Relaxed surfaces of CsMo3Te3 (P63/m)

Miller indices refer to the conventional cell with roughly a = 10.0 Å, c = 4.6 Å. A slab's termination, or an adsorbate's site, needn't be the most stable one. Unless it was free, the lattice is the bulk crystal's, which may come from another functional.

A (10-11) slab (6 Cs, 18 Mo and 18 Te atoms), relaxed in r2SCAN+rVV10:
42
Lattice="10.1427 0 0 5.0713 9.9105 0 0 0 28.9416" pbc="T T F"
Te 8.199 5.785 8.136
Mo 10.665 4.806 8.858
Te 3.136 3.972 9.092
Mo 8.757 3.503 9.562
Cs 5.071 7.194 9.804
Mo 10.996 2.694 9.994
Te 11.336 7.364 10.019
Cs 5.067 1.022 10.554
Te 8.947 0.976 10.707
Mo 9.171 5.8 10.857
Mo 11.689 4.921 11.333
Te 6.937 4.319 11.676
Mo 9.569 3.451 12.134
Te 8.114 8.078 12.254
Te 2.015 2.496 12.656
Mo 10.705 7.055 12.764
Te 3.227 6.245 13.243
Mo 8.639 5.621 13.549
Mo 11.086 4.766 14.011
Te 11.339 9.58 14.011
Cs 5.045 9.496 14.083
Te 8.947 3.172 14.93
Cs 5.097 3.255 14.859
Mo 9.199 7.986 14.93
Mo 11.646 7.13 15.392
Te 6.916 6.506 15.699
Mo 9.58 5.696 16.177
Te 3.056 0.345 16.285
Te 12.171 4.673 16.688
Mo 10.717 9.301 16.808
Te 13.348 8.433 17.265
Mo 8.597 7.831 17.608
Mo 11.114 6.952 18.085
Te 6.267 1.865 18.235
Cs 10.147 1.819 18.387
Mo 4.218 0.147 18.947
Te 8.95 5.387 18.922
Cs 5.072 5.558 19.137
Mo 11.529 9.249 19.38
Te 7.007 8.779 19.849
Mo 9.62 7.945 20.084
Te 12.086 6.966 20.805

A (13-40) slab (10 Cs, 30 Mo and 30 Te atoms), relaxed in r2SCAN+rVV10:
70
Lattice="4.5894 0 0 0 36.57 0 0 0 32.5683" pbc="T T F"
Te 1.147 29.264 8.186
Te 3.442 32.247 9.396
Mo 3.442 29.471 9.862
Cs 1.147 35.212 10.001
Te 3.442 26.681 10.087
Mo 1.147 30.875 10.463
Te 1.147 2.415 10.844
Mo 1.147 28.254 10.787
Te 3.442 5.391 12.03
Mo 3.442 31.068 11.972
Mo 3.442 28.446 12.297
Cs 1.147 8.401 12.422
Mo 3.442 2.628 12.549
Te 1.147 32.664 12.678
Te 3.442 36.397 12.845
Cs 3.442 24.168 12.886
Mo 1.147 29.851 12.893
Mo 1.147 4.047 13.12
Te 1.147 12.132 13.081
Te 1.147 27.06 13.367
Mo 1.147 1.438 13.488
Te 3.442 15.145 14.172
Mo 3.442 4.268 14.627
Cs 1.147 18.159 14.6
Te 3.442 30.062 14.617
Mo 3.442 12.392 14.782
Mo 3.442 1.653 15.001
Te 3.442 9.589 15.156
Te 1.147 5.89 15.267
Mo 1.147 13.829 15.31
Te 1.147 22.001 15.251
Mo 1.147 3.069 15.568
Cs 3.442 33.719 15.568
Mo 1.147 11.225 15.761
Te 1.147 0.281 16.053
Te 3.442 25.037 16.515
Mo 3.442 14.092 16.808
Mo 3.442 22.249 17
Cs 1.147 28.169 17
Te 3.442 3.316 17.318
Mo 3.442 11.489 17.258
Te 3.442 19.428 17.301
Te 1.147 15.729 17.412
Mo 1.147 23.665 17.568
Mo 1.147 12.925 17.787
Mo 1.147 21.049 17.941
Cs 3.442 7.158 17.968
Te 1.147 31.826 17.951
Te 1.147 10.173 18.396
Mo 3.442 23.88 19.081
Te 3.442 34.827 19.201
Mo 3.442 21.271 19.448
Te 3.442 13.186 19.487
Cs 1.147 1.15 19.682
Te 1.147 25.49 19.723
Mo 3.442 32.037 19.675
Te 3.442 29.224 19.89
Mo 1.147 22.69 20.019
Cs 3.442 16.916 20.147
Mo 1.147 33.442 20.271
Te 1.147 19.927 20.538
Mo 1.147 30.82 20.597
Te 3.442 22.902 21.724
Mo 3.442 33.633 21.781
Mo 3.442 31.012 22.105
Te 1.147 35.207 22.481
Cs 3.442 26.676 22.567
Mo 1.147 32.417 22.706
Te 1.147 29.64 23.172
Te 3.442 32.623 24.383

A (13-40) slab (10 Cs, 30 Mo and 30 Te atoms), relaxed in r2SCAN+rVV10:
70
Lattice="4.5894 0 0 0 36.57 0 0 0 32.5683" pbc="T T F"
Te 1.147 29.233 8.199
Te 3.442 32.222 9.398
Mo 3.442 29.449 9.874
Cs 1.147 35.235 9.987
Te 3.442 26.661 10.117
Mo 1.147 30.855 10.469
Te 1.147 2.416 10.794
Mo 1.147 28.238 10.806
Te 3.442 5.393 11.989
Mo 3.442 31.053 11.975
Mo 3.442 28.437 12.313
Cs 1.147 8.403 12.4
Mo 3.442 2.626 12.506
Te 1.147 32.652 12.667
Te 3.442 36.388 12.796
Mo 1.147 29.843 12.901
Cs 3.442 24.13 12.96
Mo 1.147 4.043 13.078
Te 1.147 12.149 13.079
Mo 1.147 1.437 13.441
Te 1.147 27.057 13.384
Te 3.442 15.159 14.187
Mo 3.442 4.263 14.586
Cs 1.147 18.171 14.642
Te 3.442 30.062 14.625
Mo 3.442 12.402 14.782
Mo 3.442 1.652 14.955
Te 3.442 9.595 15.134
Te 1.147 5.887 15.231
Mo 1.147 13.835 15.32
Te 1.147 22.006 15.284
Mo 1.147 3.064 15.524
Cs 3.442 33.751 15.545
Mo 1.147 11.229 15.753
Te 1.147 0.27 16.01
Te 3.442 25.048 16.558
Mo 3.442 14.089 16.816
Mo 3.442 22.254 17.044
Cs 1.147 28.137 17.023
Mo 3.442 11.483 17.249
Te 3.442 3.312 17.284
Te 3.442 19.431 17.338
Te 1.147 15.723 17.435
Mo 1.147 23.666 17.614
Mo 1.147 12.916 17.786
Cs 3.442 7.147 17.926
Te 1.147 31.826 17.944
Mo 1.147 21.055 17.983
Te 1.147 10.159 18.381
Mo 3.442 23.88 19.127
Te 3.442 34.83 19.184
Te 3.442 13.169 19.489
Mo 3.442 21.275 19.49
Cs 1.147 1.187 19.609
Mo 3.442 32.045 19.668
Te 1.147 25.499 19.772
Te 3.442 29.235 19.902
Mo 1.147 22.691 20.063
Cs 3.442 16.915 20.168
Mo 1.147 33.451 20.256
Te 1.147 19.925 20.579
Mo 1.147 30.835 20.594
Te 3.442 22.902 21.775
Mo 3.442 33.65 21.762
Mo 3.442 31.032 22.099
Te 1.147 35.227 22.451
Cs 3.442 26.653 22.581
Mo 1.147 32.439 22.694
Te 1.147 29.666 23.17
Te 3.442 32.654 24.37

A (31-40) slab (10 Cs, 30 Mo and 30 Te atoms), relaxed in r2SCAN+rVV10:
70
Lattice="4.5894 0 0 0 36.57 0 0 0 32.0937" pbc="T T F"
Te 1.147 27.79 8.155
Te 3.442 24.611 8.562
Mo 3.442 27.155 9.72
Cs 3.442 21.037 9.763
Mo 1.147 25.642 9.937
Te 3.442 29.811 10.662
Te 1.147 18.105 10.833
Mo 1.147 28.09 10.928
Te 3.442 14.929 11.21
Mo 3.442 25.075 11.349
Te 1.147 23.345 11.612
Cs 3.442 11.297 12.188
Mo 3.442 27.524 12.34
Mo 3.442 17.443 12.433
Mo 1.147 15.925 12.608
Mo 1.147 26.012 12.554
Cs 1.147 32.077 12.642
Te 1.147 8.388 13.085
Te 3.442 5.195 13.368
Te 3.442 20.068 13.453
Mo 1.147 18.351 13.645
Te 1.147 28.574 13.734
Mo 3.442 15.321 14.009
Te 1.147 13.588 14.192
Te 3.442 25.356 14.161
Cs 3.442 1.524 14.353
Mo 3.442 7.679 14.67
Mo 1.147 6.154 14.798
Mo 3.442 17.746 15.051
Mo 1.147 16.234 15.231
Te 1.147 35.093 15.231
Cs 1.147 22.538 15.341
Te 3.442 31.841 15.662
Te 3.442 10.292 15.775
Mo 1.147 8.554 15.916
Mo 3.442 5.512 16.178
Te 1.147 3.773 16.319
Te 1.147 18.795 16.431
Cs 3.442 28.097 16.753
Te 3.442 15.542 16.862
Mo 3.442 34.401 16.863
Mo 1.147 32.889 17.042
Mo 3.442 7.911 17.296
Mo 1.147 6.386 17.424
Cs 1.147 12.541 17.741
Te 3.442 0.477 17.901
Te 1.147 25.28 17.933
Mo 1.147 35.314 18.085
Te 3.442 22.061 18.36
Mo 3.442 32.284 18.448
Te 1.147 30.567 18.64
Te 1.147 8.87 18.726
Te 3.442 5.677 19.009
Cs 3.442 18.558 19.452
Mo 3.442 24.624 19.54
Mo 3.442 34.711 19.486
Mo 1.147 33.192 19.66
Mo 1.147 23.112 19.754
Cs 1.147 2.769 19.906
Te 3.442 27.29 20.482
Mo 1.147 25.561 20.745
Te 1.147 35.706 20.884
Mo 3.442 22.545 21.165
Te 3.442 32.53 21.261
Te 1.147 20.824 21.432
Mo 3.442 24.993 22.157
Cs 1.147 29.599 22.33
Mo 1.147 23.481 22.373
Te 1.147 26.025 23.532
Te 3.442 22.845 23.939

A (31-40) slab (10 Cs, 30 Mo and 30 Te atoms), relaxed in r2SCAN+rVV10:
70
Lattice="4.5894 0 0 0 36.57 0 0 0 32.0937" pbc="T T F"
Te 1.147 27.854 8.185
Te 3.442 24.669 8.568
Cs 3.442 21.037 9.741
Mo 3.442 27.204 9.746
Mo 1.147 25.69 9.949
Te 3.442 29.848 10.713
Te 1.147 18.122 10.762
Mo 1.147 28.128 10.962
Te 3.442 14.936 11.144
Mo 3.442 25.111 11.355
Te 1.147 23.382 11.594
Cs 3.442 11.288 12.154
Mo 3.442 17.452 12.37
Mo 3.442 27.548 12.366
Mo 1.147 15.936 12.543
Mo 1.147 26.037 12.565
Cs 1.147 32.129 12.731
Te 1.147 8.37 13.073
Te 3.442 5.175 13.384
Te 3.442 20.082 13.4
Mo 1.147 18.355 13.583
Te 1.147 28.588 13.765
Mo 3.442 15.329 13.943
Te 1.147 13.592 14.124
Te 3.442 25.369 14.169
Cs 3.442 1.512 14.415
Mo 3.442 7.67 14.666
Mo 1.147 6.146 14.807
Mo 3.442 17.746 14.989
Mo 1.147 16.237 15.166
Cs 1.147 22.511 15.303
Te 1.147 35.099 15.291
Te 3.442 10.292 15.746
Te 3.442 31.839 15.716
Mo 1.147 8.552 15.903
Mo 3.442 5.514 16.191
Te 1.147 3.773 16.348
Te 1.147 18.797 16.378
Te 3.442 15.536 16.803
Cs 3.442 28.124 16.791
Mo 3.442 34.399 16.928
Mo 1.147 32.889 17.105
Mo 3.442 7.919 17.287
Mo 1.147 6.396 17.427
Cs 1.147 12.553 17.679
Te 1.147 25.266 17.925
Te 3.442 0.473 17.97
Mo 1.147 35.306 18.151
Te 3.442 22.048 18.329
Mo 3.442 32.28 18.511
Te 1.147 8.89 18.71
Te 1.147 30.553 18.693
Te 3.442 5.696 19.02
Cs 3.442 18.507 19.362
Mo 3.442 24.599 19.529
Mo 3.442 34.699 19.551
Mo 1.147 23.087 19.727
Mo 1.147 33.183 19.723
Cs 1.147 2.778 19.94
Te 3.442 27.253 20.5
Mo 1.147 25.524 20.739
Te 1.147 35.699 20.95
Mo 3.442 22.508 21.131
Te 3.442 32.513 21.331
Te 1.147 20.787 21.381
Mo 3.442 24.945 22.145
Mo 1.147 23.431 22.348
Cs 1.147 29.599 22.352
Te 1.147 25.967 23.526
Te 3.442 22.781 23.908

A (30-31) slab (10 Cs, 30 Mo and 30 Te atoms), relaxed in r2SCAN+rVV10:
70
Lattice="10.1427 0 0 5.0713 16.3315 0 0 0 31.8433" pbc="T T F"
Te 8.224 15.721 8.223
Cs 10.164 1.3 9.075
Te 6.283 1.709 9.125
Mo 10.681 15.231 9.347
Te 13.284 14.574 9.961
Mo 4.12 0.73 10.592
Mo 8.762 14.439 10.594
Te 3.091 3.413 10.682
Mo 11.001 13.935 11.375
Mo 6.63 0.183 11.45
Te 6.288 5.575 11.538
Cs 10.144 5.469 11.648
Mo 5.663 2.774 11.662
Te 6.946 16.194 12.043
Te 8.324 2.273 12.487
Cs 5.081 12.818 12.721
Te 8.936 12.805 12.834
Mo 9.572 15.639 12.856
Mo 3.577 1.913 13.031
Mo 4.145 4.623 13.071
Te 3.102 7.302 13.122
Te 12.153 15.066 13.804
Mo 6.015 1.381 13.872
Mo 6.591 4.093 13.916
Te 6.301 9.436 13.981
Mo 5.657 6.645 14.105
Cs 10.139 9.42 14.07
Te 1.848 3.734 14.457
Te 8.311 6.156 14.949
Cs 10.17 0.467 15.346
Mo 4.5 3.234 15.285
Te 3.86 0.439 15.436
Mo 3.563 5.789 15.467
Mo 4.14 8.508 15.525
Te 13.213 11.168 15.578
Te 7.072 2.598 16.266
Mo 6.003 5.258 16.318
Mo 6.58 7.977 16.376
Te 6.283 13.327 16.407
Cs 10.116 13.299 16.498
Mo 5.642 10.532 16.559
Te 11.974 7.61 16.894
Te 8.295 10.032 17.386
Mo 4.486 7.12 17.738
Cs 10.146 4.346 17.773
Te 3.841 4.33 17.862
Mo 3.552 9.673 17.927
Mo 4.128 12.385 17.971
Te 13.204 15.031 18.039
Te 7.041 6.464 18.721
Mo 5.998 9.143 18.773
Mo 6.565 11.852 18.812
Te 1.207 0.961 19.009
Mo 5.642 14.458 18.987
Cs 5.062 0.948 19.122
Te 11.962 11.493 19.356
Te 8.268 13.904 19.8
Cs 10.142 8.296 20.195
Mo 4.479 10.992 20.181
Te 3.855 8.191 20.305
Mo 13.656 13.582 20.393
Mo 14.356 16.162 20.468
Te 7.052 10.353 21.161
Mo 6.452 15.659 21.249
Mo 6.023 13.036 21.251
Te 12.073 15.523 21.882
Mo 14.676 14.866 22.496
Te 3.86 12.056 22.718
Cs 10.122 12.465 22.769
Te 6.99 14.376 23.62

A (12-30) slab (8 Cs, 24 Mo and 24 Te atoms), relaxed in r2SCAN+rVV10:
56
Lattice="4.5894 0 0 0 26.8351 0 0 0 32.8449" pbc="T T F"
Te 1.147 19.082 8.223
Te 3.442 21.962 9.661
Te 3.442 16.362 9.925
Mo 3.442 19.16 9.91
Cs 1.147 24.912 10.488
Mo 1.147 20.513 10.618
Mo 1.147 17.876 10.74
Te 1.147 1.749 11.605
Mo 3.442 20.588 12.135
Mo 3.442 17.953 12.258
Cs 3.442 13.611 12.548
Te 3.442 4.618 13.041
Mo 1.147 19.307 12.958
Te 1.147 22.126 12.954
Te 1.147 16.491 13.214
Mo 3.442 1.816 13.33
Te 3.442 25.828 13.387
Cs 1.147 7.557 13.748
Mo 1.147 3.18 14.017
Mo 1.147 0.554 14.164
Te 1.147 11.314 14.697
Te 3.442 19.383 14.694
Mo 3.442 3.274 15.537
Mo 3.442 0.642 15.69
Cs 3.442 22.975 15.916
Te 3.442 14.239 16.214
Te 1.147 4.838 16.319
Mo 1.147 2.002 16.374
Te 3.442 8.58 16.526
Mo 3.442 11.416 16.47
Te 1.147 26.014 16.63
Cs 1.147 17.277 16.929
Mo 1.147 12.776 17.155
Mo 1.147 10.143 17.308
Te 3.442 2.104 18.148
Te 1.147 20.869 18.151
Mo 3.442 12.863 18.68
Mo 3.442 10.237 18.828
Cs 3.442 5.86 19.097
Mo 1.147 11.601 19.514
Te 1.147 14.424 19.458
Te 3.442 23.762 19.631
Te 1.147 8.8 19.804
Te 3.442 18.127 19.891
Mo 3.442 20.946 19.886
Cs 1.147 26.641 20.297
Mo 1.147 22.3 20.587
Mo 1.147 19.664 20.71
Te 3.442 11.669 21.239
Mo 3.442 22.376 22.105
Mo 3.442 19.739 22.227
Cs 3.442 15.341 22.356
Mo 1.147 21.093 22.934
Te 1.147 23.891 22.92
Te 1.147 18.291 23.184
Te 3.442 21.171 24.622
